Relaxed surfaces of Sc3AsTe3 (P21/m)

Miller indices refer to the conventional cell with roughly a = 8.2 Å, b = 4.0 Å, c = 11.4 Å, beta = 90.3°. A slab's termination, or an adsorbate's site, needn't be the most stable one. Unless it was free, the lattice is the bulk crystal's, which may come from another functional.

A (001) slab (2 As, 6 Sc and 6 Te atoms), relaxed in r2SCAN+rVV10:
14
Lattice="4.0154 0 0 0 8.151 0 0 0 23.4276" pbc="T T F"
Te 3.012 3.026 7.395
Te 3.012 7.124 7.435
Sc 1.004 0.993 7.69
Sc 3.012 2.918 10.213
Te 1.004 5.094 10.275
Sc 3.012 7.253 10.277
As 1.004 1.011 10.386
As 3.012 7.14 13.042
Sc 1.004 0.898 13.151
Te 3.012 3.057 13.152
Sc 1.004 5.233 13.214
Sc 3.012 7.158 15.738
Te 1.004 1.027 15.992
Te 1.004 5.126 16.033

A (100) slab (4 As, 12 Sc and 12 Te atoms), relaxed in r2SCAN+rVV10:
28
Lattice="4.0154 0 0 0 11.3887 0 0 0 29.2321" pbc="T T F"
Te 1.004 7.326 7.218
Te 1.004 1.23 7.366
Sc 1.004 9.953 8.027
Te 3.012 4.208 9.308
Sc 3.012 7.104 9.335
Sc 3.012 1.345 9.483
As 3.012 9.937 9.726
As 1.004 1.361 11.466
Sc 1.004 4.177 11.466
Te 1.004 7.1 11.459
Sc 1.004 9.993 11.585
Sc 3.012 1.489 13.329
Te 3.012 4.268 13.512
Te 3.012 9.922 13.675
Te 1.004 1.458 15.557
Te 1.004 7.112 15.72
Sc 1.004 9.892 15.903
Sc 3.012 1.387 17.647
Te 3.012 4.28 17.773
Sc 3.012 7.203 17.766
As 3.012 10.019 17.766
As 1.004 1.443 19.506
Sc 1.004 10.035 19.75
Sc 1.004 4.276 19.897
Te 1.004 7.172 19.924
Sc 3.012 1.427 21.205
Te 3.012 10.151 21.866
Te 3.012 4.054 22.014
